Relaxed structures from a DFT study of Ni on Si's site in SiGe (F-43m)

They can include metastable forms and reference structures, such as a clean host or a free molecule. Learned potentials proposed many of the starting structures, and made any amorphous part.

A periodic cell (Ge108NiSi107, net moment 2 μB), relaxed in HSE06:
216
Lattice="-0.0001 0 -16.6403 16.6402 0 0.0001 0 -16.6402 0" pbc="T T T"
Ge 0.015 -5.55 -16.626
Ge 11.087 -5.546 -16.634
Ge 8.304 -2.769 -16.625
Ge 13.872 -2.773 -16.634
Si 1.385 -15.252 -15.256
Si 6.935 -15.252 -15.256
Si 12.48 -15.261 -15.262
Si 4.16 -12.48 -15.255
Si 9.71 -12.478 -15.261
Si 15.25 -12.482 -15.261
Si 1.384 -9.708 -15.256
Si 6.935 -9.708 -15.256
Si 12.479 -9.699 -15.262
Si 4.159 -6.935 -15.254
Si 15.254 -6.932 -15.253
Si 12.48 -4.16 -15.252
Si 4.161 -1.385 -15.254
Si 9.706 -1.388 -15.252
Si 9.705 -6.936 -15.249
Si 1.394 -4.156 -15.246
Si 6.924 -4.163 -15.245
Si 15.254 -1.383 -15.249
Ge 8.321 -16.637 -13.867
Ge 13.867 -16.637 -13.866
Ge 5.547 -13.867 -13.868
Ge 11.094 -13.867 -13.873
Ge 16.638 -13.864 -13.87
Ge 2.773 -11.093 -13.868
Ge 8.321 -11.096 -13.87
Ge 13.866 -11.092 -13.874
Ge -0.001 -8.323 -13.867
Ge 5.547 -8.321 -13.868
Ge 11.093 -8.323 -13.866
Ge 2.776 -5.548 -13.864
Ge 8.319 -5.547 -13.865
Ge 13.866 -5.546 -13.866
Ge 0 -2.772 -13.865
Ge 5.543 -2.771 -13.864
Ge 11.093 -2.773 -13.866
Ge 2.772 0.001 -13.868
Si 4.16 -15.254 -12.481
Si 9.708 -15.249 -12.482
Si 15.252 -15.249 -12.479
Si 1.386 -12.48 -12.481
Si 6.934 -12.48 -12.481
Si 12.48 -12.48 -12.481
Si 4.16 -9.706 -12.481
Si 9.708 -9.711 -12.479
Si 15.252 -9.711 -12.482
Si 1.386 -6.935 -12.482
Si 6.933 -6.935 -12.48
Si 12.48 -6.935 -12.481
Si 4.16 -4.16 -12.481
Si 9.706 -4.16 -12.481
Si 15.254 -4.16 -12.481
Si 1.386 -1.385 -12.48
Si 6.933 -1.385 -12.482
Si 12.48 -1.385 -12.481
Ge -0.001 -16.637 -11.095
Ge 11.093 -16.637 -11.095
Ge 2.773 -13.867 -11.094
Ge 8.321 -13.864 -11.092
Ge 13.866 -13.867 -11.088
Ge -0.002 -11.096 -11.092
Ge 5.547 -11.093 -11.094
Ge 11.094 -11.093 -11.088
Ge 2.772 -8.321 -11.093
Ge 8.321 -8.323 -11.094
Ge 13.867 -8.323 -11.096
Ge 0.001 -5.547 -11.096
Ge 5.543 -5.548 -11.097
Ge 11.094 -5.546 -11.096
Ge 2.776 -2.771 -11.097
Ge 8.319 -2.772 -11.096
Ge 13.866 -2.773 -11.096
Ge 5.548 0.001 -11.093
Si 1.384 -15.252 -9.705
Si 6.935 -15.252 -9.706
Si 12.479 -15.261 -9.699
Si 4.16 -12.48 -9.707
Si 9.71 -12.482 -9.7
Si 15.25 -12.478 -9.701
Si 1.385 -9.708 -9.706
Si 6.935 -9.708 -9.705
Si 12.481 -9.699 -9.699
Si 4.161 -6.935 -9.707
Si 9.706 -6.932 -9.709
Si 15.254 -6.936 -9.712
Si 1.395 -4.163 -9.716
Si 6.925 -4.156 -9.715
Si 12.48 -4.16 -9.709
Si 4.159 -1.385 -9.707
Si 9.706 -1.383 -9.712
Si 15.254 -1.388 -9.709
Ge 2.774 -16.637 -8.32
Ge 5.549 -13.864 -8.319
Ge 11.095 -13.873 -8.313
Ge 16.635 -13.87 -8.316
Ge 2.771 -11.096 -8.319
Ge 8.325 -11.09 -8.316
Ge 13.865 -11.087 -8.313
Ge -0.001 -8.319 -8.32
Ge 5.546 -8.323 -8.32
Ge 11.095 -8.301 -8.31
Ge 8.304 -5.55 -8.336
Ge 2.775 -5.547 -8.321
Ge 13.872 -5.546 -8.327
Ge 0.016 -2.769 -8.337
Ge 5.545 -2.772 -8.321
Ge 11.088 -2.773 -8.327
Ge 8.321 -0.001 -8.319
Ge 13.865 -0.019 -8.31
Si 9.684 -4.155 -6.957
Si 15.277 -4.165 -6.957
Si 9.714 -15.268 -6.926
Si 15.248 -15.263 -6.929
Si 4.159 -15.249 -6.933
Si 1.38 -12.478 -6.931
Si 6.94 -12.482 -6.931
Si 12.48 -12.48 -6.929
Si 4.161 -9.711 -6.933
Si 9.712 -9.696 -6.929
Si 15.246 -9.692 -6.927
Si 1.391 -6.936 -6.935
Si 6.932 -6.932 -6.934
Si 12.475 -6.892 -6.915
Si 4.16 -4.16 -6.934
Si 1.388 -1.388 -6.935
Si 6.929 -1.383 -6.935
Si 12.485 -1.429 -6.914
Ge 0.006 -5.546 -5.553
Ge 8.314 -2.773 -5.552
Ge 5.545 -16.637 -5.547
Ge 2.767 -13.867 -5.546
Ge 8.327 -13.872 -5.545
Ge 13.863 -13.872 -5.544
Ge 5.553 -11.092 -5.546
Ge 11.096 -11.087 -5.544
Ge 16.633 -11.087 -5.545
Ge 2.775 -8.323 -5.547
Ge 8.331 -8.301 -5.546
Ge 13.86 -8.293 -5.541
Ge 5.545 -5.546 -5.547
Ge 11.103 -5.45 -5.539
Ge 13.859 -2.869 -5.539
Ge 2.775 -2.773 -5.547
Ge 11.1 -0.027 -5.541
Ge 16.629 -0.018 -5.546
Si 1.379 -15.261 -4.16
Si 6.941 -15.261 -4.161
Si 12.48 -15.267 -4.161
Si 4.16 -12.48 -4.161
Si 9.711 -12.48 -4.16
Si 15.249 -12.48 -4.16
Si 1.378 -9.699 -4.161
Si 6.941 -9.698 -4.16
Si 12.48 -9.693 -4.16
Si 4.16 -6.935 -4.161
Si 9.727 -6.891 -4.165
Si 15.233 -6.891 -4.155
Si 1.388 -4.16 -4.161
Si 6.931 -4.16 -4.16
Ni 12.479 -4.158 -4.161
Si 4.16 -1.385 -4.16
Si 9.727 -1.429 -4.155
Si 15.234 -1.428 -4.165
Ge 2.775 -16.637 -2.774
Ge 5.553 -13.867 -2.774
Ge 11.096 -13.872 -2.777
Ge 16.633 -13.872 -2.776
Ge 2.767 -11.093 -2.775
Ge 8.327 -11.087 -2.776
Ge 13.863 -11.088 -2.777
Ge 5.545 -8.323 -2.774
Ge 11.1 -8.293 -2.78
Ge 16.629 -8.301 -2.776
Ge 2.775 -5.546 -2.774
Ge 8.313 -5.546 -2.768
Ge 13.857 -5.449 -2.783
Ge 11.101 -2.87 -2.781
Ge 0.006 -2.773 -2.769
Ge 5.545 -2.773 -2.774
Ge 8.331 -0.019 -2.775
Ge 13.86 -0.026 -2.78
Si 9.712 -15.263 -1.392
Si 15.246 -15.267 -1.394
Si 4.161 -15.249 -1.388
Si 1.38 -12.482 -1.39
Si 6.94 -12.478 -1.39
Si 12.48 -12.48 -1.392
Si 4.159 -9.711 -1.388
Si 9.714 -9.692 -1.394
Si 15.248 -9.696 -1.392
Si 1.388 -6.932 -1.387
Si 6.928 -6.936 -1.386
Si 12.485 -6.891 -1.407
Si 4.16 -4.16 -1.387
Si 9.683 -4.165 -1.363
Si 15.276 -4.155 -1.364
Si 1.391 -1.383 -1.386
Si 6.931 -1.388 -1.386
Si 12.475 -1.428 -1.406
Ge 5.546 -16.637 -0.001
Ge 2.771 -13.864 -0.002
Ge 8.325 -13.87 -0.005
Ge 13.865 -13.872 -0.008
Ge 5.549 -11.096 -0.002
Ge 11.095 -11.087 -0.008
Ge 16.635 -11.089 -0.005
Ge 2.773 -8.323 -0.002
Ge 8.321 -8.319 -0.001
Ge 13.865 -8.301 -0.012
Ge 5.544 -5.547 0
Ge 2.775 -2.772 0
Ge -0.001 -0.001 -0.002
Ge 11.095 -0.018 -0.011

A periodic cell (Ge108NiSi107, charge +1, net moment 1 μB), relaxed in HSE06:
216
Lattice="-0.0001 0 -16.6403 16.6402 0 0.0001 0 -16.6402 0" pbc="T T T"
Ge 2.775 -8.321 -16.639
Ge 8.324 -8.325 -16.637
Ge 5.558 -5.558 -16.628
Ge 0.012 -5.542 -16.636
Ge 8.321 -2.775 -16.639
Ge 5.542 -0.012 -16.636
Si 1.404 -15.284 -15.285
Si 6.93 -15.256 -15.254
Si 12.482 -15.258 -15.261
Si 4.162 -12.478 -15.251
Si 9.707 -12.483 -15.256
Si 15.257 -12.482 -15.261
Si 1.387 -9.706 -15.254
Si 6.936 -9.711 -15.253
Si 12.483 -9.707 -15.256
Si 9.711 -6.936 -15.253
Si 15.256 -6.931 -15.254
Si 12.478 -4.162 -15.251
Si 9.706 -1.387 -15.254
Si 15.284 -1.404 -15.285
Si 4.164 -6.941 -15.249
Si 1.401 -4.168 -15.246
Si 6.94 -4.164 -15.249
Si 4.168 -1.401 -15.246
Ge 13.885 -16.637 -13.887
Ge 5.545 -13.87 -13.868
Ge 11.095 -13.869 -13.869
Ge 16.636 -13.885 -13.887
Ge 2.773 -11.094 -13.868
Ge 8.322 -11.098 -13.866
Ge 13.869 -11.095 -13.869
Ge 0.003 -8.318 -13.869
Ge 5.551 -8.327 -13.862
Ge 11.098 -8.322 -13.866
Ge 2.786 -5.558 -13.856
Ge 8.327 -5.551 -13.862
Ge 13.87 -5.545 -13.868
Ge 0.012 -2.778 -13.871
Ge 5.558 -2.786 -13.856
Ge 11.094 -2.773 -13.868
Ge 2.778 -0.012 -13.871
Ge 8.318 -0.003 -13.868
Si 4.16 -15.256 -12.483
Si 9.706 -15.256 -12.484
Si 15.259 -15.259 -12.486
Si 1.391 -12.492 -12.493
Si 6.933 -12.483 -12.48
Si 12.481 -12.481 -12.485
Si 4.161 -9.711 -12.477
Si 9.708 -9.708 -12.481
Si 15.256 -9.706 -12.484
Si 1.387 -6.938 -12.475
Si 6.936 -6.936 -12.478
Si 12.483 -6.933 -12.48
Si 4.164 -4.164 -12.473
Si 9.711 -4.161 -12.477
Si 15.256 -4.16 -12.483
Si 1.389 -1.389 -12.48
Si 6.938 -1.387 -12.475
Si 12.492 -1.391 -12.493
Ge 2.773 -13.871 -11.097
Ge 8.32 -13.87 -11.094
Ge 13.867 -13.867 -11.1
Ge 0 -11.097 -11.102
Ge 5.547 -11.098 -11.091
Ge 11.094 -11.094 -11.094
Ge 2.776 -8.325 -11.089
Ge 8.322 -8.322 -11.091
Ge 13.87 -8.32 -11.094
Ge 5.551 -5.551 -11.086
Ge 0.003 -5.545 -11.096
Ge 11.098 -5.547 -11.091
Ge 2.775 -2.775 -11.093
Ge 8.324 -2.776 -11.089
Ge 13.87 -2.773 -11.097
Ge 0.002 -0.002 -11.095
Ge 5.545 -0.003 -11.096
Ge 11.097 0 -11.102
Si 1.385 -15.253 -9.709
Si 6.93 -15.256 -9.708
Si 12.478 -15.252 -9.713
Si 4.157 -12.483 -9.706
Si 9.705 -12.48 -9.709
Si 15.252 -12.478 -9.713
Si 1.386 -9.709 -9.705
Si 6.933 -9.708 -9.706
Si 12.48 -9.705 -9.709
Si 4.161 -6.936 -9.702
Si 9.708 -6.933 -9.705
Si 15.256 -6.93 -9.708
Si 1.387 -4.16 -9.707
Si 6.936 -4.161 -9.702
Si 12.483 -4.157 -9.706
Si 4.16 -1.387 -9.707
Si 9.709 -1.386 -9.705
Si 15.253 -1.385 -9.709
Ge 13.863 -16.638 -8.327
Ge 5.545 -13.869 -8.319
Ge 11.09 -13.866 -8.323
Ge 16.638 -13.863 -8.327
Ge 2.774 -11.096 -8.318
Ge 8.319 -11.094 -8.319
Ge 13.866 -11.09 -8.323
Ge 0 -8.311 -8.316
Ge 5.547 -8.322 -8.316
Ge 11.094 -8.319 -8.319
Ge 2.773 -5.545 -8.32
Ge 8.322 -5.547 -8.316
Ge 13.869 -5.545 -8.319
Ge 0.001 -2.771 -8.324
Ge 5.545 -2.773 -8.32
Ge 11.096 -2.774 -8.318
Ge 2.771 -0.001 -8.324
Ge 8.311 0 -8.316
Si 4.152 -15.258 -6.931
Si 9.7 -15.252 -6.936
Si 15.243 -15.243 -6.947
Si 1.378 -12.479 -6.934
Si 6.929 -12.481 -6.933
Si 12.476 -12.476 -6.938
Si 4.157 -9.707 -6.93
Si 9.705 -9.705 -6.933
Si 15.252 -9.7 -6.936
Si 1.391 -6.921 -6.922
Si 6.933 -6.933 -6.93
Si 12.481 -6.929 -6.933
Si 4.162 -4.162 -6.935
Si 9.707 -4.157 -6.93
Si 15.258 -4.152 -6.931
Si 1.383 -1.383 -6.937
Si 6.921 -1.391 -6.922
Si 12.48 -1.378 -6.934
Ge 11.086 -16.638 -5.55
Ge 16.63 -16.63 -5.566
Ge 13.862 -13.862 -5.552
Ge 16.638 -11.086 -5.55
Ge 2.772 -2.772 -5.553
Ge 5.527 -16.637 -5.529
Ge 2.774 -13.864 -5.549
Ge 8.314 -13.867 -5.547
Ge 5.545 -11.095 -5.544
Ge 11.09 -11.09 -5.547
Ge 2.773 -8.317 -5.543
Ge 8.32 -8.32 -5.544
Ge 13.867 -8.314 -5.547
Ge 5.545 -5.545 -5.544
Ge 11.095 -5.545 -5.544
Ge 16.637 -5.527 -5.529
Ge 8.317 -2.773 -5.543
Ge 13.864 -2.774 -5.549
Si 6.928 -15.259 -4.155
Si 1.359 -15.247 -4.167
Si 12.467 -15.243 -4.17
Si 4.152 -12.482 -4.156
Si 9.7 -12.478 -4.161
Si 15.243 -12.467 -4.17
Si 1.385 -9.704 -4.161
Si 6.93 -9.706 -4.158
Si 12.478 -9.7 -4.161
Si 4.16 -6.931 -4.158
Si 9.706 -6.93 -4.158
Si 15.259 -6.928 -4.155
Si 6.93 -4.16 -4.158
Si 12.482 -4.152 -4.156
Si 9.704 -1.385 -4.16
Si 15.247 -1.358 -4.166
Si 1.404 -4.128 -4.13
Si 4.128 -1.404 -4.13
Ge 13.848 -16.63 -2.784
Ge 5.527 -13.885 -2.777
Ge 11.086 -13.863 -2.775
Ge 16.63 -13.848 -2.784
Ge 2.771 -11.09 -2.773
Ge 8.311 -11.097 -2.773
Ge 13.863 -11.086 -2.775
Ge 0.002 -8.319 -2.771
Ge 5.545 -8.318 -2.77
Ge 11.097 -8.311 -2.773
Ge 2.778 -5.542 -2.762
Ge 8.318 -5.545 -2.77
Ge 13.885 -5.527 -2.777
Ge 5.542 -2.778 -2.762
Ge 11.09 -2.771 -2.773
Ge 0.02 -2.685 -2.753
Ge 2.685 -0.02 -2.753
Ge 8.319 -0.002 -2.771
Si 4.128 -15.284 -1.369
Si 9.704 -15.253 -1.388
Si 15.247 -15.247 -1.415
Si 1.383 -12.477 -1.39
Si 6.921 -12.492 -1.382
Si 12.48 -12.48 -1.396
Si 4.16 -9.706 -1.386
Si 9.709 -9.709 -1.387
Si 15.253 -9.704 -1.388
Si 1.389 -6.933 -1.384
Si 6.938 -6.938 -1.386
Si 12.492 -6.921 -1.382
Si 4.168 -4.168 -1.373
Si 9.706 -4.16 -1.386
Si 15.284 -4.128 -1.369
Si 6.933 -1.389 -1.384
Si 12.477 -1.383 -1.39
Ni 1.425 -1.425 -1.349
Ge 0.02 -0.02 -0.089
Ge 2.772 -13.86 -0.002
Ge 8.317 -13.871 0
Ge 13.864 -13.864 0.001
Ge 0.001 -11.09 -0.002
Ge 5.545 -11.094 0
Ge 11.096 -11.096 0
Ge 13.871 -8.317 0
Ge 11.094 -5.545 0
Ge 2.769 -2.769 -0.004
Ge 13.861 -2.772 -0.002
Ge 11.09 -0.001 -0.002

A periodic cell (Ge108NiSi107, charge -2, net moment 2 μB), relaxed in HSE06:
216
Lattice="-0.0001 0 -16.6403 16.6402 0 0.0001 0 -16.6402 0" pbc="T T T"
Ge 8.333 -8.333 -16.638
Ge 2.814 -2.803 -16.602
Si 1.348 -15.289 -15.295
Si 6.919 -15.266 -15.265
Si 12.488 -15.255 -15.257
Si 4.149 -12.492 -15.264
Si 9.707 -12.485 -15.256
Si 15.255 -12.488 -15.257
Si 1.387 -9.707 -15.257
Si 6.934 -9.713 -15.254
Si 12.486 -9.706 -15.256
Si 9.713 -6.935 -15.254
Si 15.268 -6.916 -15.266
Si 12.492 -4.15 -15.264
Si 9.707 -1.387 -15.256
Si 15.287 -1.348 -15.294
Si 4.165 -6.935 -15.248
Si 1.435 -4.173 -15.239
Si 6.936 -4.165 -15.248
Si 4.18 -1.431 -15.234
Ge 0.014 -13.879 -13.879
Ge 5.541 -13.873 -13.873
Ge 11.097 -13.871 -13.871
Ge 2.773 -11.098 -13.87
Ge 8.321 -11.099 -13.867
Ge 13.872 -11.096 -13.871
Ge 0.002 -8.315 -13.871
Ge 5.548 -8.326 -13.866
Ge 11.099 -8.321 -13.867
Ge 8.326 -5.548 -13.866
Ge 13.873 -5.541 -13.873
Ge 0.01 -2.768 -13.9
Ge 11.098 -2.773 -13.87
Ge 2.769 -0.009 -13.899
Ge 8.316 -0.001 -13.87
Ge 13.878 -0.013 -13.878
Ge 2.77 -5.571 -13.842
Ge 5.574 -2.77 -13.839
Si 4.148 -15.266 -12.495
Si 9.706 -15.255 -12.485
Si 15.255 -15.255 -12.491
Si 1.383 -12.484 -12.484
Si 6.93 -12.487 -12.484
Si 12.482 -12.481 -12.484
Si 4.16 -9.713 -12.479
Si 9.708 -9.708 -12.482
Si 15.256 -9.705 -12.486
Si 1.392 -6.952 -12.462
Si 6.934 -6.934 -12.479
Si 12.487 -6.93 -12.484
Si 4.165 -4.165 -12.478
Si 9.713 -4.16 -12.479
Si 15.267 -4.148 -12.496
Si 1.389 -1.388 -12.495
Si 6.954 -1.392 -12.46
Si 12.484 -1.383 -12.484
Ge 2.774 -13.872 -11.099
Ge 8.318 -13.871 -11.095
Ge 13.87 -13.87 -11.1
Ge 0.002 -11.093 -11.097
Ge 5.547 -11.099 -11.093
Ge 11.095 -11.095 -11.095
Ge 2.775 -8.333 -11.081
Ge 8.321 -8.321 -11.093
Ge 13.871 -8.319 -11.095
Ge 0.002 -5.543 -11.098
Ge 5.548 -5.548 -11.088
Ge 11.099 -5.547 -11.093
Ge 2.773 -2.773 -11.099
Ge 8.334 -2.776 -11.08
Ge 13.872 -2.774 -11.1
Ge 0.003 -0.003 -11.102
Ge 5.543 -0.001 -11.098
Ge 11.093 -0.002 -11.096
Si 1.386 -15.256 -9.709
Si 6.928 -15.255 -9.708
Si 12.48 -15.253 -9.712
Si 4.158 -12.485 -9.707
Si 9.705 -12.481 -9.708
Si 15.253 -12.479 -9.712
Si 1.386 -9.712 -9.702
Si 6.932 -9.708 -9.706
Si 12.481 -9.705 -9.708
Si 4.16 -6.934 -9.701
Si 9.708 -6.932 -9.706
Si 15.256 -6.929 -9.708
Si 1.387 -4.157 -9.706
Si 6.934 -4.16 -9.701
Si 12.485 -4.158 -9.707
Si 4.157 -1.387 -9.706
Si 9.711 -1.386 -9.702
Si 15.256 -1.386 -9.709
Ge 13.865 -16.638 -8.323
Ge -0.002 -13.865 -8.324
Ge 5.543 -13.871 -8.317
Ge 11.093 -13.868 -8.321
Ge 2.772 -11.093 -8.32
Ge 8.319 -11.095 -8.319
Ge 13.868 -11.093 -8.321
Ge 0.002 -8.317 -8.321
Ge 5.547 -8.321 -8.314
Ge 11.095 -8.319 -8.319
Ge 2.773 -5.543 -8.315
Ge 8.32 -5.547 -8.314
Ge 13.872 -5.543 -8.318
Ge 0.002 -2.77 -8.315
Ge 5.543 -2.773 -8.315
Ge 11.092 -2.773 -8.322
Ge 2.77 -0.002 -8.315
Ge 8.317 -0.002 -8.321
Si 4.157 -15.255 -6.925
Si 9.702 -15.253 -6.934
Si 15.255 -15.255 -6.935
Si 1.387 -12.474 -6.939
Si 6.929 -12.481 -6.932
Si 12.48 -12.48 -6.934
Si 4.157 -9.706 -6.928
Si 9.705 -9.705 -6.932
Si 15.253 -9.702 -6.934
Si 1.383 -6.93 -6.93
Si 6.93 -6.93 -6.926
Si 12.482 -6.93 -6.932
Si 9.706 -4.158 -6.929
Si 15.255 -4.157 -6.926
Si 4.149 -4.15 -6.922
Si 1.384 -1.384 -6.92
Si 6.93 -1.383 -6.93
Si 12.472 -1.386 -6.941
Ge 2.76 -13.862 -5.552
Ge 13.857 -2.761 -5.556
Ge 11.09 -16.638 -5.549
Ge 16.633 -16.633 -5.537
Ge 8.314 -13.87 -5.544
Ge 13.867 -13.866 -5.547
Ge -0.002 -11.09 -5.548
Ge 5.542 -11.097 -5.542
Ge 11.093 -11.093 -5.546
Ge 2.774 -8.313 -5.541
Ge 8.318 -8.319 -5.543
Ge 13.87 -8.314 -5.544
Ge 0.013 -5.535 -5.536
Ge 5.541 -5.541 -5.541
Ge 11.096 -5.543 -5.542
Ge 2.769 -2.768 -5.522
Ge 8.314 -2.774 -5.542
Ge 5.535 -0.013 -5.535
Si 1.404 -15.255 -4.159
Si 6.923 -15.255 -4.158
Si 12.478 -15.255 -4.159
Si 4.157 -12.488 -4.158
Si 9.702 -12.479 -4.16
Si 15.255 -12.479 -4.158
Si 1.386 -9.705 -4.157
Si 6.928 -9.705 -4.158
Si 12.48 -9.702 -4.16
Si 9.705 -6.929 -4.158
Si 15.255 -6.923 -4.158
Si 12.487 -4.157 -4.159
Si 9.705 -1.386 -4.158
Si 15.247 -1.402 -4.166
Si 4.147 -6.916 -4.146
Si 1.347 -4.119 -4.127
Si 6.918 -4.148 -4.147
Si 4.12 -1.348 -4.126
Ge 13.876 -16.632 -2.781
Ge 5.534 -13.879 -2.76
Ge 11.09 -13.865 -2.775
Ge 16.633 -13.878 -2.781
Ge 2.769 -11.099 -2.771
Ge 8.317 -11.093 -2.771
Ge 13.866 -11.09 -2.775
Ge 0.003 -8.311 -2.77
Ge 5.543 -8.315 -2.772
Ge 11.092 -8.318 -2.771
Ge 2.768 -5.512 -2.763
Ge 8.316 -5.543 -2.772
Ge 13.877 -5.535 -2.76
Ge 5.515 -2.768 -2.764
Ge 11.098 -2.77 -2.772
Ge 8.312 -0.003 -2.77
Ge 0.04 -2.653 -2.733
Ge 2.653 -0.052 -2.723
Si 4.119 -15.289 -1.425
Si 9.705 -15.256 -1.387
Si 15.253 -15.254 -1.37
Si 1.384 -12.495 -1.389
Si 6.929 -12.484 -1.39
Si 12.474 -12.474 -1.387
Si 4.157 -9.707 -1.387
Si 9.711 -9.712 -1.388
Si 15.256 -9.705 -1.387
Si 6.952 -6.952 -1.381
Si 1.389 -6.918 -1.385
Si 12.483 -6.93 -1.39
Si 9.707 -4.157 -1.387
Si 15.286 -4.119 -1.427
Si 6.919 -1.388 -1.385
Si 12.494 -1.384 -1.389
Si 4.176 -4.174 -1.339
Ni 1.459 -1.473 -1.312
Ge 0.048 -0.05 -0.121
Ge 2.769 -13.893 -0.005
Ge 8.315 -13.871 0
Ge 13.861 -13.861 -0.013
Ge 0.002 -11.099 -0.004
Ge 5.543 -11.098 0
Ge 11.093 -11.092 -0.001
Ge 2.773 -8.314 -0.001
Ge 13.873 -8.313 0
Ge 5.572 -5.572 -0.003
Ge 0.011 -5.512 -0.006
Ge 11.098 -5.543 0
Ge 8.315 -2.773 0
Ge 13.892 -2.768 -0.005
Ge 5.516 -0.009 -0.004
Ge 11.098 -0.002 -0.004
